Relaxed structures: amorphous As43Sb18Se39

A learned potential made each cell by melting and quenching, and DFT then relaxed it at 0 K.

A cell of the glass, with its volume free (As42Sb18Se38), relaxed in r2SCAN+rVV10:
98
Lattice="14.1927 0 0 0 14.1927 0 0 0 14.1927" pbc="T T T"
As 12.618 3.928 0.018
As 11.324 12.667 0.202
As 7.442 6.419 0.322
Se 4.496 11.737 0.279
Se 5.818 1.42 0.402
Se 2.1 9.07 0.406
As 7.852 10.153 0.41
As 9.221 3.274 0.744
As 0.635 11.815 1.029
As 11.358 2.077 1.121
Sb 4.076 3.224 1.172
As 13.439 7.662 1.186
As 13.212 13.666 1.436
As 12.433 5.487 1.97
As 5.153 8.354 1.972
Se 2.719 5.988 2.12
Se 11.742 9.168 2.135
As 9.736 12.405 2.145
Se 2.968 0.883 2.217
Sb 5.017 13.255 2.38
As 10.11 6.366 2.463
As 6.504 10.34 2.534
Se 8.835 0.421 2.611
Se 0.57 3.184 2.884
Se 9.102 4.218 2.963
Sb 2.736 8.583 3.019
Se 1.312 12.234 3.352
As 3.514 11.338 3.561
As 6.227 6.92 3.674
Sb 11.853 12.271 3.836
As 7.775 8.904 4.205
Sb 5.387 3.299 4.353
Sb 1.372 1.266 4.51
Sb 13.018 4.085 4.569
Sb 12.329 8.631 4.638
Se 10.593 6.655 4.829
As 9.036 0.562 5.037
As 3.445 5.032 4.993
As 7.923 12.491 5.169
Se 11.39 0.16 5.274
Se 0.331 6.08 5.35
As 5.836 13.818 5.28
Se 4.53 7.186 5.417
Se 10.798 10.543 5.565
As 3.648 1.913 5.845
Se 6.543 9.674 6.081
Sb 4.221 11.802 6.159
Se 6.993 3.177 6.451
Se 1.134 9.566 6.611
Sb 0.057 11.947 6.616
Se 13.965 2.437 6.654
Se 2.209 13.444 6.801
As 3.458 3.928 7.213
Sb 8.537 5.739 7.624
As 7.521 12.18 7.59
Sb 6.107 0.99 7.678
As 0.217 5.922 7.77
Se 9.945 3.587 8.067
As 1.183 3.661 8.14
As 2.455 6.967 8.087
Se 8.491 0.124 8.299
Sb 9.011 10.058 8.285
Se 10.529 6.932 8.993
As 1.559 9.152 8.955
As 5.737 7.766 9.107
Se 3.534 10.515 9.138
Se 13.706 12.275 9.109
As 11.371 4.755 9.633
Se 6.833 5.601 9.571
Sb 12.49 10.063 9.741
Se 7.206 9.427 10.111
As 3.006 5.693 10.158
Se 10.252 11.264 10.25
Se 2.367 0.141 10.4
Se 5.28 2.267 10.751
As 5.53 12.495 10.989
Se 4.373 7.467 11.099
Se 0.901 6.138 11.249
Se 9.938 3.827 11.413
As 3.679 10.942 11.556
As 1.624 12.414 11.648
As 4.252 0.367 11.859
Se 12.738 0.528 12.042
Se 13.574 9.946 12.127
Sb 8.553 7.327 12.164
Sb 7.005 2.761 12.685
Sb 12.443 7.665 12.793
As 10.726 0.644 13.339
Se 2.475 3.421 13.252
Se 5.781 4.984 13.447
As 6.499 8.461 13.424
Se 10.247 8.859 13.419
Sb 6.755 12.427 13.422
As 10.497 4.973 13.489
As 1.319 5.556 13.561
As 0.047 0.969 13.875
As 1.993 13.492 13.868
As 3.278 6.974 14.169

A cell of the glass, with its volume free (As44Sb18Se40), relaxed in r2SCAN+rVV10:
102
Lattice="14.2723 0 0 0 14.2723 0 0 0 14.2723" pbc="T T T"
As 0.825 5.673 0.028
As 4.882 1.417 0.403
As 11.683 4.07 0.615
Se 1.276 10.407 0.719
Se 3.946 3.565 0.957
Sb 1.075 3.132 1.104
As 2.671 6.803 1.142
As 13.072 6.063 1.34
As 8.448 10.357 1.283
As 3.39 13.85 1.275
As 8.72 7.884 1.409
As 12.521 8.547 1.395
As 11.881 11.6 1.579
Sb 10.866 14.147 1.578
Se 4.587 9.906 1.664
As 7.295 13.59 1.837
As 6.734 1.754 1.948
Se 9.792 4.591 1.904
Se 1.633 0.773 2.272
As 12.978 2.942 2.464
As 2.488 10.162 2.803
As 1.365 7.93 2.921
As 6.8 7.413 3.02
As 10.617 8.268 2.951
As 13.832 12.345 3.048
As 10.115 10.769 3.12
As 6.239 9.818 3.448
Se 9.065 13.737 3.474
As 13.457 5.092 3.58
Sb 10.876 5.561 4.316
Se 13.681 10.291 4.349
Se 12.582 14.028 4.304
As 8.144 3.466 4.735
Se 5.46 0.645 4.834
Se 1.947 13.091 4.901
Se 1.978 7.05 5.034
Se 1.546 2.887 5.308
Se 5.076 4.296 5.338
Sb 8.136 7.208 5.297
As 4.355 7.324 5.401
As 4.764 9.756 5.448
Se 10.442 3.227 5.49
As 7.593 1.222 5.783
Se 7.85 11.292 6.015
Sb 11.654 12.045 5.99
Se 11.972 7.009 6.346
Sb 1.155 10.897 6.292
Sb 0.674 0.56 6.38
As 7.123 4.96 6.45
As 4.444 2.188 6.567
As 6.81 9.304 6.762
Se 10.335 13.894 7.303
Sb 1.148 4.351 7.473
Se 10.588 9.852 7.645
Se 0.088 8.501 7.704
As 6.679 2.325 7.81
Se 4.254 6.958 7.761
As 13.656 12.274 7.798
As 10.727 5.763 7.935
Se 2.705 0.046 7.98
Se 4.81 11.775 8.435
Sb 9.108 11.888 8.463
Se 3.33 3.788 8.792
Se 14.134 2.531 8.876
As 8.841 7.168 8.888
Sb 2.669 8.766 9.02
Se 7.114 0.331 9.107
Sb 12.856 10.08 9.22
As 9.273 3.38 9.449
Se 12.466 5.782 9.555
As 6.424 10.385 9.652
Sb 2.094 1.648 9.93
As 7.868 5.295 10.279
Sb 11.769 0.184 10.447
As 4.366 12.99 10.452
Se 2.064 6.807 10.646
As 8.689 1.312 10.698
Se 10.905 12.079 10.651
As 10.152 7.934 10.833
Se 4.889 8.966 10.843
Se 0.069 13.709 10.866
Sb 11.261 4.118 11.205
Se 0.94 10.4 11.167
As 6.635 12.364 11.291
Se 5.238 2.735 11.366
Se 8.394 9.256 11.904
As 9.46 5.926 12.121
As 0.701 8.187 12.117
Sb 3.587 11.07 12.216
As 6.883 1.307 12.443
Sb 4.734 4.7 12.923
Se 11.56 0.794 12.995
Se 0.581 2.465 12.984
Se 2.72 13.604 13.241
Se 11.732 8.509 13.432
Sb 10.093 10.632 13.426
Se 5.97 11.53 13.402
Sb 14.152 14.255 13.401
As 2.548 8.712 13.786
Se 7.034 4.85 14.05
As 8.028 2.653 14.193
Se 8.825 13.71 14.198

A cell of the glass, with its volume free (As42Sb18Se38), relaxed in r2SCAN+rVV10:
98
Lattice="14.0778 0 0 0 14.0778 0 0 0 14.0778" pbc="T T T"
Se 1.895 0.91 0.113
Se 10.251 8.062 0.124
Sb 2.787 4.847 0.257
Se 5.025 6.273 0.301
As 9.733 11.507 0.495
As 6.251 11.938 0.474
As 7.742 9.988 0.779
As 8.211 13.468 0.835
As 11.437 2.001 0.885
Se 5.062 2.867 1.108
Se 8.304 4.504 1.208
As 12.014 8.974 1.433
As 13.489 3.231 1.679
Se 1.084 10.595 1.798
Sb 0.013 7.28 1.878
As 12.22 5.329 2.111
Sb 3.627 10.83 2.298
Se 11.354 14.065 2.27
Se 3.879 13.413 2.443
Sb 6.942 1.112 3.009
Se 7.657 7.453 3.166
As 7.647 9.803 3.258
Se 2.158 2.088 3.477
As 11.037 8.441 3.737
Se 2.245 5.579 3.822
Sb 4.639 6.898 3.816
Se 5.784 4.573 3.897
Se 7.344 12.769 3.92
As 9.093 2.536 4.012
As 9.929 10.633 4.115
As 0.616 13.109 4.183
As 10.428 0.487 4.437
As 2.856 0.035 4.529
As 12.415 5.454 4.619
Sb 9.705 6.186 4.72
Se 3.281 10.294 4.815
As 12.401 1.831 4.976
As 13.081 7.831 4.971
As 2.893 3.666 5.161
As 0.958 10.858 5.267
As 5.882 1.525 5.535
Sb 7.007 5.084 6.103
As 13.753 0.148 6.199
Se 8.746 10.3 6.192
As 7.057 13.507 6.187
As 7.979 2.585 6.279
As 3.971 7.164 6.462
As 12.317 12.237 6.497
Se 0.886 3.697 6.626
Se 11.217 2.823 6.879
As 9.775 7.461 7.156
Se 12.103 8.142 7.176
Se 5.762 8.599 7.195
Se 4.991 12.611 7.209
Se 4.695 5.142 7.524
As 1.675 11.481 7.576
As 10.43 13.181 7.722
Se 2.085 9.222 8.325
As 9.931 10.785 8.287
Sb 4.862 0.858 8.386
Se 9.747 5.409 8.549
As 13.481 11.343 8.492
As 12.586 1.966 8.663
As 1.474 0.583 8.805
Sb 2.258 3.282 8.766
Sb 12.899 5.457 9.174
Sb 4.484 9.767 9.158
Se 7.729 11.04 9.256
Se 7.222 0.365 9.477
As 11.483 0.002 9.78
Sb 7.548 6.221 9.769
As 8.471 2.382 9.861
Se 6.552 3.808 9.965
Se 1.25 5.26 10.132
As 13.797 13.213 10.065
Se 3.259 14.055 10.353
Se 11.927 3.382 10.468
Se 4.43 7.799 10.915
Se 12.198 6.979 11.155
As 8.226 10.299 11.525
Sb 0.437 8.124 11.58
Se 3.384 3.609 11.997
As 6.061 11.385 12.122
Se 9.065 1.987 12.242
Se 2.785 11.204 12.175
As 9.68 12.192 12.171
Sb 0.418 1.968 12.313
Se 8.06 6.589 12.286
As 7.911 13.987 12.518
Se 13.04 9.972 12.7
Sb 4.423 9.319 13.027
Sb 4.221 1.413 13.111
Se 12.461 0.586 13.304
Se 13.783 4.139 13.538
Sb 10.077 5.459 13.618
Sb 0.666 11.763 13.562
As 6.433 4.384 13.741
As 1.645 7.36 13.865

A cell of the glass, with its volume free (As44Sb18Se40), relaxed in r2SCAN+rVV10:
102
Lattice="14.2347 0 0 0 14.2347 0 0 0 14.2347" pbc="T T T"
As 3.293 6.469 0.136
Sb 2.283 2.539 0.482
Se 13.983 7 0.586
As 7.047 6.297 0.697
Se 2.807 10.094 0.695
Sb 8.068 10.755 0.727
Sb 13.382 13.087 0.84
Se 13.835 2.785 1.095
As 8.784 3.552 1.076
Se 5.136 7.702 1.109
Sb 10.539 7.426 1.259
As 6.328 4.091 1.624
Se 3.106 4.72 1.807
Sb 5.841 0.936 1.969
Sb 14.023 9.212 1.978
Se 5.846 12.604 2.041
As 8.734 1.43 2.216
Sb 2.801 12.136 2.311
Se 3.19 1.414 2.622
Se 8.266 7.194 2.593
Sb 0.122 5.222 2.684
Se 11.482 9.379 2.716
Se 0.11 12.18 3.032
Se 11.782 5.394 3.489
As 11.465 2.292 3.732
As 11.354 13.974 3.689
As 5.772 9.877 3.821
Se 6.443 4.504 3.974
Se 9.126 2.826 4.12
As 3.301 10.116 4.105
Se 1.073 7.095 4.366
Se 0.653 3.242 4.575
As 8.747 11.564 4.596
Sb 4.388 3.301 5.116
As 6.336 11.838 5.202
Se 5.269 0.818 5.275
As 8.809 8.485 5.298
As 9.467 13.807 5.262
Sb 12 7.153 5.437
As 12.902 14.139 5.677
As 6.3 8.351 5.798
As 3.028 11.88 5.821
As 12.433 2.374 6.063
Se 0.724 11.217 6.059
Sb 1.126 5.216 6.178
Se 9.657 6.573 6.502
As 9.219 10.47 6.743
As 7.114 1.325 6.828
As 3.18 8.535 6.835
As 11.599 10.972 6.918
As 0.715 9.019 7.028
As 11.044 13.412 7.161
Se 10.266 2.392 7.29
Se 13.014 5.601 7.256
As 6.265 10.384 7.267
Se 5.458 4.237 7.37
Se 1.979 2.107 7.585
As 3.855 10.676 7.821
Se 7.507 13.439 7.93
As 5.404 2.071 8.425
As 13.761 14.075 8.679
Se 3.509 7.083 8.757
As 1.968 14.209 8.783
As 7.323 7.675 8.94
Se 0.521 9.959 9.227
As 11.173 8.179 9.408
As 11.541 10.638 9.386
As 10.707 2.362 9.639
As 2.432 3.217 9.715
As 0.131 4.096 9.776
As 13.176 1.919 9.916
Se 11.004 4.725 10.105
As 9.164 11.019 10.144
Se 7.044 2.343 10.165
As 7.035 5.532 10.244
Sb 5.049 8.644 10.172
Sb 0.346 7.611 10.33
Sb 7.371 13.991 10.502
As 8.982 8.578 10.57
Se 4.949 13.133 10.617
As 2.283 1.069 11.035
As 13.531 13.041 10.957
Se 11.212 13.557 11.244
Se 12.306 7.934 11.584
Sb 9.216 5.386 11.882
As 5.972 6.877 12
As 0.023 0.949 12.052
Se 0.443 4.439 12.149
As 10.557 11.425 12.246
Se 1.899 8.316 12.262
Se 4.388 5.177 12.616
Se 6.547 10.844 12.835
Sb 1.563 10.869 12.777
As 8.81 2.866 12.888
Se 11.114 2.168 13.072
Sb 4.862 12.787 13.275
Se 5.828 0.984 13.593
Sb 12.459 4.358 13.597
Se 9.386 8.917 13.638
Se 13.381 10.596 13.908
Se 9.489 12.736 13.996
Se 1.44 13.748 14.027

A cell of the glass, with its volume free (As42Sb18Se38), relaxed in r2SCAN+rVV10:
98
Lattice="14.0532 0 0 0 14.0532 0 0 0 14.0532" pbc="T T T"
Se 10.227 9.601 0.037
As 1.507 7.195 0.055
Se 13.77 8.804 0.069
Sb 3.695 10.355 0.138
Se 4.97 6.243 0.283
As 7.272 12.109 0.295
As 0.432 4.155 0.51
Se 8.778 5.939 0.471
As 2.729 3.215 0.773
As 1.282 11.788 0.792
Sb 7.004 3.222 0.988
Sb 10.806 4.381 1.145
As 13.549 0.488 1.348
As 1.976 0.055 1.383
Se 5.733 0.965 1.464
Se 10.604 12.698 1.898
As 7.434 9.539 2.122
Sb 4.197 5.933 2.758
Sb 8.451 7.113 2.833
Se 3.572 8.46 2.805
As 0.304 11.381 3.049
Se 4.605 11.978 3.002
Se 12.163 8.645 3.115
Se 9.627 3.273 3.181
As 11.924 6.256 3.207
As 13.205 3.256 3.332
As 0.611 8.912 3.316
As 0.233 5.468 3.481
As 9.916 10.995 3.559
As 8.453 0.328 3.817
Se 6.473 5.85 3.995
Sb 5.523 9.767 4.028
Sb 2.42 12.445 4.425
As 0.933 2.078 4.547
As 7.891 12.085 4.597
As 6.659 1.65 5.024
As 11.299 3.472 4.981
Se 11.639 11.564 5.183
Se 13.523 0.288 5.3
As 10.963 5.805 5.386
Se 8.915 8.841 5.612
As 0.127 5.723 5.931
As 0.872 9.062 5.858
As 2.289 6.979 6.015
Sb 9.987 0.565 6.071
Sb 11.463 9.082 6.133
Se 2.833 10.453 6.055
Se 5.374 0.006 6.241
Se 3.353 3.792 6.374
As 0.996 3.47 6.589
Se 8.164 2.386 6.785
Se 8.655 12.432 6.853
Se 5.529 7.816 7.277
Se 2.371 0.414 7.452
Sb 13.889 0.339 7.936
Sb 8.233 9.559 8.228
Se 13.841 11.818 8.275
Sb 6.706 0.024 8.481
As 2.134 6.74 8.487
As 3.589 4.715 8.587
Se 10.833 9.821 8.597
Sb 6.572 5.839 8.706
Se 12.246 6.031 8.723
Sb 10.663 4.006 8.94
Se 8.78 7.131 9.03
Se 5.032 12.133 9.033
As 4.018 8.287 9.148
Se 10.582 13.719 9.503
Se 5.353 2.082 9.56
Sb 3.023 1.059 9.904
Se 2.004 3.496 9.937
Sb 12.269 11.849 10.333
Se 0.027 8.441 10.36
Se 12.368 2.856 10.491
Se 5.264 6.912 10.729
Sb 11.652 7.576 10.785
Se 8.983 4.505 10.917
Se 8.661 10.827 10.89
As 5.643 11.5 11.279
As 11.02 1.114 11.391
As 8.691 2.163 11.46
Se 13.99 13.464 11.658
As 0.679 9.897 12.19
Se 3.425 12.003 12.16
As 6.947 13.405 12.238
Sb 8.556 8.713 12.299
As 2.749 8.552 12.444
As 0.503 5.526 12.484
As 5.91 3.12 12.585
Se 12.225 5.937 12.783
As 3.861 4.487 13.027
As 5.087 0.808 13.183
As 2.06 1.347 13.284
As 13.685 2.075 13.496
As 9.736 11.939 13.835
As 13.184 12.63 13.79
Se 9.158 2.133 13.887
As 6.501 9.789 13.89

A cell of the glass, with its volume free (As44Sb18Se40), relaxed in r2SCAN+rVV10:
102
Lattice="14.2805 0 0 0 14.2805 0 0 0 14.2805" pbc="T T T"
Sb 1.638 7.931 0.155
Sb 6.94 13.583 0.229
Se 14.026 4.877 0.418
As 10.529 9.533 0.459
Se 4.34 7.876 0.666
As 4.311 10.269 0.815
Se 12.831 10.012 0.96
Se 2.171 0.092 1.734
As 7.217 6.607 1.725
Se 3.442 4.883 1.814
As 7.369 9.098 1.845
Se 7.053 3.185 1.916
Se 10.304 12.738 1.999
As 13.201 0.826 2.217
Sb 9.548 0.922 2.24
As 9.651 6.48 2.253
Sb 4.552 2.584 2.354
Se 5.902 12.927 2.578
As 9.689 8.9 2.773
As 1.334 12.401 2.914
As 1.072 1.821 3.005
As 3.864 10.412 3.288
As 2.786 8.192 3.489
Se 11.595 1.987 3.602
Sb 12.495 5.029 3.588
As 13.497 13.326 3.898
Se 13.556 7.426 3.994
As 6.056 9.414 3.981
As 7.862 12.374 4.125
As 4.959 7.159 4.216
As 8.714 5.543 4.353
Se 8.607 0.315 4.619
Se 4.989 3.476 4.75
As 2.585 13.269 4.9
As 0.316 10.584 5.098
As 0.709 0.611 5.166
As 13.974 3.569 5.42
Se 8.155 7.662 5.417
Se 10.752 4.961 5.511
As 1.598 5.12 5.585
As 1.851 8.776 5.72
Sb 5.385 1.181 5.938
Se 10.587 11.327 5.964
As 0.135 6.994 6.21
Se 7.021 12.446 6.437
Sb 12.472 9.593 6.47
Se 4.467 7.246 6.603
As 1.448 12.037 6.755
As 3.316 10.41 7.05
Sb 11.15 1.922 7.242
Sb 10.004 7.541 7.277
Se 3.171 1.503 7.361
As 4.632 4.981 7.486
As 6.987 10.168 7.519
Se 7.04 2.341 7.597
Se 13.041 3.698 7.671
Se 12.693 14.119 7.694
As 2.2 4.537 7.942
Se 8.804 5.493 8.326
Sb 10.936 12.28 8.373
As 8.317 0.525 8.593
As 9.118 9.635 8.768
Se 12.986 10.691 8.797
Se 1.724 6.731 8.966
As 6.32 7.859 9.207
Se 2.819 9.988 9.332
As 4.192 2.325 9.408
As 5.927 11.437 9.373
Se 1.039 0.592 9.644
Se 9.986 1.976 9.589
Se 11.83 7.12 9.815
As 4.969 0.043 9.87
Sb 4.88 5.791 10.044
As 4.922 9.493 10.506
As 7.207 0.322 10.833
Se 6.831 4.212 10.82
Sb 9.506 6.053 10.756
As 8.141 8.465 10.781
Sb 13.073 0.439 10.998
As 7.741 12.136 10.99
As 2.383 1.844 11.136
Se 12.385 3.42 11.134
Sb 0.285 5.987 11.08
Sb 11.935 9.028 11.586
Se 13.721 12.089 11.713
Se 0.23 8.513 11.866
As 3.635 14.071 11.969
Se 2.598 6.069 12.581
Se 6.371 11.564 12.935
Se 10.389 0.669 13.098
As 5.937 4.426 13.073
Se 14.228 1.084 13.28
Se 10.979 7.46 13.517
Sb 12.292 2.849 13.6
As 7.626 6.207 13.597
Se 4.97 0.898 13.694
As 10.7 12.743 13.823
As 7.56 2.752 13.859
Se 9.313 4.456 13.926
Se 2.177 10.449 13.97
Sb 2.022 3.94 14.121
Sb 13.352 12.481 14.226
